Relaxed surfaces of Co4Cr2O9 (P-3c1)

Miller indices refer to the conventional cell with roughly a = 4.8 Å, c = 13.2 Å. A slab's termination, or an adsorbate's site, needn't be the most stable one. Unless it was free, the lattice is the bulk crystal's, which may come from another functional.

A (0001) slab (16 Co, 8 Cr and 36 O atoms), relaxed in r2SCAN:
60
Lattice="4.8225 0 0 0 8.3579 0 0 0 27.0789" pbc="T T F"
Co 0.039 2.802 7.609
Co 2.45 6.981 7.609
O 1.741 2.689 8.039
O 4.152 6.868 8.039
O 1.629 0.112 8.078
O 3.915 1.381 8.078
O 4.04 4.291 8.078
O 1.503 5.56 8.078
Cr 4.821 0.012 8.995
Cr 2.41 4.191 8.995
Co 2.421 1.401 9.229
Co 0.01 5.58 9.229
O 3.299 0.011 10.258
O 0.777 1.316 10.254
O 3.16 2.854 10.258
O 0.888 4.19 10.258
O 3.188 5.495 10.254
O 0.749 7.033 10.258
Co 0 2.787 11.182
Co 2.411 6.966 11.182
Cr 0.001 0 11.56
Cr 2.412 4.179 11.56
O 4.093 1.538 12.472
O 1.447 2.779 12.475
O 4.104 4.042 12.475
O 1.682 5.717 12.472
O 3.858 6.958 12.475
O 1.693 8.221 12.475
Co 2.411 1.393 13.36
Co 4.822 5.571 13.36
Co 0 2.784 13.719
Co 2.412 6.963 13.719
O 3.129 0.135 14.604
O 0.965 1.398 14.604
O 3.141 2.639 14.607
O 0.718 4.314 14.604
O 3.376 5.577 14.604
O 0.73 6.818 14.607
Cr 2.41 4.177 15.519
Cr 4.822 8.356 15.519
Co 2.411 1.39 15.897
Co 0 5.568 15.897
O 4.073 1.322 16.821
O 1.634 2.861 16.825
O 3.935 4.166 16.821
O 1.662 5.501 16.821
O 4.045 7.04 16.825
O 1.524 8.345 16.821
Co 4.812 2.776 17.85
Co 2.401 6.955 17.85
Cr 2.412 4.165 18.084
Cr 0.001 8.344 18.084
O 0.67 1.488 19.04
O 3.319 2.796 19.001
O 0.783 4.065 19.001
O 3.081 5.667 19.04
O 0.908 6.975 19.001
O 3.194 8.244 19.001
Co 2.372 1.375 19.47
Co 4.784 5.554 19.47

A (01-12) slab (32 Co, 16 Cr and 72 O atoms), relaxed in r2SCAN:
120
Lattice="4.8225 0 0 0 15.5851 0 0 0 27.0677" pbc="T T F"
O 0.727 1.46 7.197
O 1.664 4.011 7.228
O 0.755 6.598 7.155
O 1.685 9.252 7.197
O 0.747 11.803 7.228
O 1.656 14.391 7.155
Cr 2.313 0.564 7.594
Co 0.064 3.166 7.603
Co 2.306 5.729 7.632
Cr 0.098 8.356 7.594
Co 2.347 10.959 7.603
Co 0.105 13.521 7.632
O 3.365 2.104 8.171
O 3.854 4.649 8.2
O 3.303 7.274 8.187
O 3.869 9.896 8.171
O 3.38 12.441 8.2
O 3.93 15.066 8.187
Co 4.816 1.017 8.898
Co 2.411 3.587 8.903
Cr 4.807 6.167 8.91
Co 2.418 8.81 8.898
Co 0 11.38 8.903
Cr 2.427 13.96 8.91
O 1.651 0.175 9.349
O 0.754 2.742 9.311
O 0.76 7.968 9.349
O 1.657 10.534 9.311
O 1.666 5.296 9.364
O 0.745 13.089 9.364
O 4.062 1.011 10.664
O 3.137 3.657 10.692
O 4.079 6.216 10.724
O 3.172 8.803 10.664
O 4.097 11.45 10.692
O 3.155 14.009 10.724
Co 2.42 0.18 11.096
Cr 4.815 2.813 11.08
Co 2.412 5.382 11.094
Co 4.814 7.972 11.096
Cr 2.418 10.605 11.08
Co 4.822 13.174 11.094
O 1.509 1.708 11.773
O 0.964 4.334 11.772
O 1.447 6.873 11.776
O 0.902 9.501 11.773
O 1.448 12.126 11.772
O 0.964 14.666 11.776
Co 2.416 3.241 12.447
Co 4.818 11.033 12.447
Cr 0 0.607 12.466
Co 4.822 5.829 12.451
Cr 2.411 8.4 12.466
Co 2.412 13.621 12.451
O 3.147 4.998 12.813
O 4.106 7.552 12.85
O 4.087 12.791 12.813
O 3.128 15.345 12.85
O 4.07 2.408 12.876
O 3.164 10.201 12.876
O 1.659 3.247 14.192
O 0.717 5.896 14.218
O 0.753 11.04 14.192
O 1.694 13.688 14.218
O 0.736 0.657 14.255
O 1.676 8.45 14.255
Co 0.004 2.415 14.621
Cr 2.411 5.048 14.601
Co 0.001 7.619 14.617
Co 2.407 10.207 14.621
Cr 0 12.841 14.601
Co 2.411 15.412 14.617
O 3.375 1.322 15.296
O 3.921 3.947 15.295
O 3.375 6.575 15.292
O 3.859 9.114 15.296
O 3.313 11.74 15.295
O 3.858 14.368 15.292
Co 0.001 0.274 15.974
Cr 2.404 2.843 15.988
Co 0.008 5.476 15.971
Co 2.41 8.066 15.974
Cr 0.007 10.635 15.988
Co 2.403 13.269 15.971
O 0.744 7.232 16.344
O 1.667 15.024 16.344
O 0.726 1.998 16.375
O 1.65 4.645 16.403
O 1.686 9.791 16.375
O 0.761 12.437 16.403
O 4.077 0.359 17.704
O 4.062 5.48 17.719
O 3.157 8.152 17.704
O 3.171 13.273 17.719
O 3.166 2.914 17.756
O 4.068 10.706 17.756
Co 0 2.068 18.165
Co 2.405 4.638 18.17
Cr 0.016 7.281 18.157
Co 2.412 9.861 18.165
Co 0.007 12.431 18.17
Cr 2.396 15.073 18.157
O 1.443 1.007 18.868
O 0.954 3.552 18.897
O 1.519 6.174 18.88
O 0.968 8.799 18.868
O 1.457 11.345 18.897
O 0.892 13.967 18.88
Co 2.516 7.719 19.436
Co 4.718 15.512 19.436
Co 2.475 2.489 19.464
Cr 4.724 5.092 19.474
Co 4.758 10.282 19.464
Cr 2.51 12.885 19.474
O 4.075 1.645 19.84
O 3.158 9.437 19.84
O 3.138 4.196 19.871
O 4.067 6.85 19.913
O 4.096 11.989 19.871
O 3.167 14.642 19.913

A (01-11) slab (48 Co, 24 Cr and 108 O atoms), relaxed in r2SCAN:
180
Lattice="9.6494 0 0 -2.411 13.801 0 0 0 26.7213" pbc="T T F"
O -1.663 10.348 7.17
O 3.161 10.348 7.17
Co -0.102 9.486 7.532
Co 4.722 9.486 7.532
O 1.286 8.247 7.666
O 6.111 8.247 7.666
O -0.734 12.891 7.905
O 4.09 12.891 7.905
Cr 2.493 11.94 8.062
Cr 7.318 11.94 8.062
Co -0.053 6.972 8.174
Co 4.771 6.972 8.174
O 3.337 6.002 8.333
O 8.162 6.002 8.333
O 0.895 10.774 8.386
O 5.72 10.774 8.386
O 0.726 1.523 8.566
O 5.551 1.523 8.566
Co 2.337 0.63 8.727
Co 7.162 0.63 8.727
Cr 2.351 9.423 8.723
Cr 7.175 9.423 8.723
O -0.807 8.541 8.967
O 4.017 8.541 8.967
O 1.447 13.262 9.018
O 6.272 13.262 9.018
O 1.65 4.001 9.149
O 6.475 4.001 9.149
Co 0.089 3.078 9.392
Co 4.914 3.078 9.392
Co -0.008 12.037 9.447
Co 4.817 12.037 9.447
O -1.659 11.088 9.636
O 3.166 11.088 9.636
O 3.371 1.894 9.686
O 8.196 1.894 9.686
Cr 2.469 5.612 9.808
Cr 7.294 5.612 9.808
O 0.787 6.567 9.84
O 5.612 6.566 9.84
Co -0.008 0.699 10.094
Co 4.816 0.699 10.094
O -0.757 13.588 10.286
O 4.068 13.588 10.286
O 3.952 4.402 10.373
O 8.777 4.402 10.373
O 1.662 9.042 10.504
O 6.487 9.042 10.504
Co -0.002 8.129 10.657
Co 4.822 8.129 10.657
Cr 2.428 3.196 10.763
Cr 7.253 3.196 10.763
O 0.728 2.236 10.966
O 5.553 2.236 10.966
O 3.389 6.925 11.005
O 8.213 6.925 11.005
O 0.758 11.547 11.137
O 5.583 11.547 11.137
Co 2.404 10.631 11.323
Co 7.229 10.631 11.323
Co 0.033 5.716 11.407
Co 4.858 5.716 11.407
O 1.698 4.815 11.604
O 6.523 4.815 11.604
O -0.965 9.388 11.695
O 3.859 9.388 11.695
O 4.097 0.287 11.833
O 8.922 0.287 11.833
Cr 0.005 13.178 12.005
Cr 4.83 13.178 12.005
Co 2.415 8.204 12.072
Co 7.239 8.204 12.072
O 0.74 7.324 12.214
O 5.565 7.324 12.214
O -1.511 11.924 12.382
O 3.314 11.924 12.382
O 3.16 2.749 12.504
O 7.985 2.749 12.504
Co -0.003 1.851 12.654
Co 4.822 1.851 12.654
Cr -0.001 10.685 12.767
Cr 4.824 10.685 12.767
O 1.704 9.77 12.915
O 6.528 9.77 12.915
O 1.445 0.666 13.046
O 6.27 0.666 13.046
O -0.739 5.275 13.091
O 4.085 5.275 13.091
Co 2.427 4.361 13.292
Co 7.252 4.361 13.292
Co 2.405 13.232 13.43
Co 7.23 13.232 13.43
O 0.747 12.318 13.631
O 5.572 12.318 13.631
O 0.974 3.126 13.675
O 5.798 3.126 13.675
O 3.129 7.823 13.807
O 7.954 7.823 13.807
Cr 0.008 6.908 13.954
Cr 4.833 6.908 13.954
Co 2.422 1.941 14.068
Co 7.246 1.941 14.068
O 4.084 1.043 14.217
O 8.909 1.043 14.217
O 1.519 5.669 14.339
O 6.343 5.669 14.339
O -0.732 10.269 14.507
O 4.093 10.269 14.507
Co 2.418 9.39 14.649
Co 7.243 9.39 14.649
Cr 0.002 4.416 14.717
Cr 4.827 4.416 14.717
O 3.146 3.505 14.888
O 7.971 3.505 14.888
O 0.973 8.205 15.026
O 5.798 8.205 15.026
O -1.69 12.778 15.118
O 3.135 12.778 15.118
Co -0.025 11.878 15.314
Co 4.799 11.878 15.314
Co 2.428 6.963 15.398
Co 7.253 6.963 15.398
O -0.75 6.046 15.585
O 4.075 6.046 15.584
O 1.444 10.668 15.716
O 6.269 10.668 15.716
O 1.691 1.557 15.755
O 6.516 1.557 15.755
Cr -0.009 0.597 15.958
Cr 4.816 0.597 15.958
Co 0.01 9.464 16.064
Co 4.835 9.464 16.064
O 3.17 8.551 16.218
O 7.995 8.551 16.218
O 0.88 13.191 16.348
O 5.705 13.191 16.348
O 0.765 4.005 16.435
O 5.589 4.005 16.435
Co 2.427 3.093 16.627
Co 7.252 3.093 16.627
O -0.779 11.027 16.881
O 4.045 11.027 16.881
Cr 2.363 11.981 16.913
Cr 7.188 11.981 16.913
O 3.872 1.898 17.036
O 8.697 1.898 17.036
O 1.667 6.505 17.085
O 6.492 6.505 17.085
Co 2.33 0.715 17.33
Co 7.155 0.715 17.33
Co 0.016 5.556 17.274
Co 4.841 5.556 17.274
O -1.642 13.592 17.572
O 3.182 13.592 17.572
O 3.385 4.332 17.703
O 8.21 4.332 17.703
O 0.815 9.053 17.754
O 5.64 9.053 17.754
Co 0.082 3.162 17.994
Co 4.906 3.162 17.994
Cr 2.482 8.17 17.998
Cr 7.307 8.17 17.998
O 1.693 2.27 18.155
O 6.518 2.27 18.155
O -0.887 6.819 18.335
O 3.937 6.819 18.335
O 1.496 11.592 18.388
O 6.32 11.592 18.388
Co 0.061 10.622 18.547
Co 4.886 10.622 18.547
Cr 2.34 5.654 18.66
Cr 7.164 5.654 18.66
O 0.742 4.702 18.816
O 5.567 4.702 18.816
O -1.278 9.347 19.055
O 3.547 9.347 19.055
Co 0.11 8.107 19.189
Co 4.935 8.107 19.189
O 1.671 7.245 19.551
O 6.496 7.245 19.551

A (10-12) slab (32 Co, 16 Cr and 72 O atoms), relaxed in r2SCAN:
120
Lattice="4.8225 0 0 0 15.584 0 0 0 29.6126" pbc="T T F"
O 3.872 1.648 7.312
O 3.362 9.44 7.312
Co 2.375 2.369 8.012
Co 0.036 10.161 8.012
O 1.569 0.732 8.149
O 0.842 8.524 8.149
O 0.84 3.294 8.416
O 1.571 11.086 8.416
Cr 0.015 1.589 8.733
Cr 2.396 9.381 8.733
Co 0.085 7.133 9.089
Co 2.326 14.925 9.089
O 4.054 5.487 9.387
O 3.18 13.279 9.387
O 3.319 2.7 9.546
O 3.915 10.492 9.546
O 4.113 0.068 9.627
O 3.121 7.86 9.627
Cr 0.019 3.888 10.092
Co 2.494 6.123 10.07
Cr 2.392 11.68 10.092
Co 4.739 13.915 10.07
O 0.775 2.06 10.61
O 1.636 9.852 10.61
O 0.999 7.144 10.702
O 1.412 14.936 10.702
O 1.714 4.559 10.788
O 0.697 12.351 10.788
Co 2.42 2.808 11.194
Co 4.814 10.6 11.194
Co 0.007 0.508 11.38
Co 2.404 8.3 11.38
O 3.135 6.545 11.814
O 4.099 14.337 11.814
O 3.166 1.235 11.95
O 3.881 3.907 11.852
O 4.068 9.027 11.95
O 3.353 11.699 11.852
Cr 0.016 7.228 12.368
Cr 2.396 15.02 12.368
Co 2.426 4.947 12.548
Co 4.808 12.739 12.548
O 1.689 3.236 12.927
O 0.723 11.028 12.927
O 0.9 0.548 13.056
O 1.511 8.34 13.056
O 0.745 5.624 13.152
O 1.666 13.416 13.152
Co 0.006 3.905 13.519
Co 2.405 11.697 13.519
Cr 2.413 1.646 13.747
Cr 4.821 9.438 13.747
O 3.38 4.952 14.186
O 4.079 7.632 14.16
O 3.854 12.744 14.186
O 3.155 15.424 14.16
O 4.107 2.343 14.35
O 3.127 10.135 14.35
Co 4.815 0.581 14.721
Co 2.418 8.373 14.721
Co 0.007 6.039 14.891
Co 2.404 13.831 14.891
O 0.715 4.277 15.262
O 1.696 12.069 15.262
O 1.443 1.669 15.427
O 0.968 9.461 15.427
O 1.667 6.781 15.453
O 0.744 14.573 15.453
Cr 2.409 4.975 15.865
Cr 0.002 12.767 15.865
Co 4.817 2.716 16.094
Co 2.417 10.508 16.094
O 4.077 0.997 16.461
O 3.156 8.789 16.461
O 3.922 6.073 16.557
O 3.311 13.865 16.557
O 3.134 3.384 16.686
O 4.1 11.176 16.686
Co 2.397 1.673 17.065
Co 0.014 9.465 17.065
Cr 2.427 7.184 17.244
Cr 4.807 14.976 17.244
O 1.657 5.385 17.663
O 0.754 13.177 17.663
O 1.688 0.076 17.798
O 0.941 2.713 17.76
O 0.724 7.868 17.798
O 1.47 10.505 17.76
Co 4.815 6.112 18.233
Co 2.419 13.904 18.233
Co 2.403 3.812 18.419
Co 0.008 11.604 18.419
O 3.108 2.061 18.824
O 4.126 9.853 18.824
O 3.41 7.269 18.911
O 3.823 15.061 18.911
O 4.048 4.56 19.003
O 3.186 12.352 19.003
Co 2.328 0.497 19.543
Cr 4.803 2.732 19.521
Co 0.083 8.289 19.543
Cr 2.43 10.524 19.521
O 0.71 6.552 19.986
O 1.702 14.344 19.986
O 1.504 3.92 20.067
O 0.908 11.712 20.067
O 0.768 1.134 20.226
O 1.643 8.926 20.226
Co 2.496 7.279 20.524
Co 4.738 15.071 20.524
Cr 4.807 5.031 20.88
Cr 2.426 12.823 20.88
O 3.982 3.327 21.196
O 3.252 11.119 21.196
O 3.253 5.888 21.464
O 3.98 13.68 21.464
Co 2.448 4.251 21.601
Co 4.786 12.043 21.601
O 0.951 4.972 22.3
O 1.461 12.764 22.3
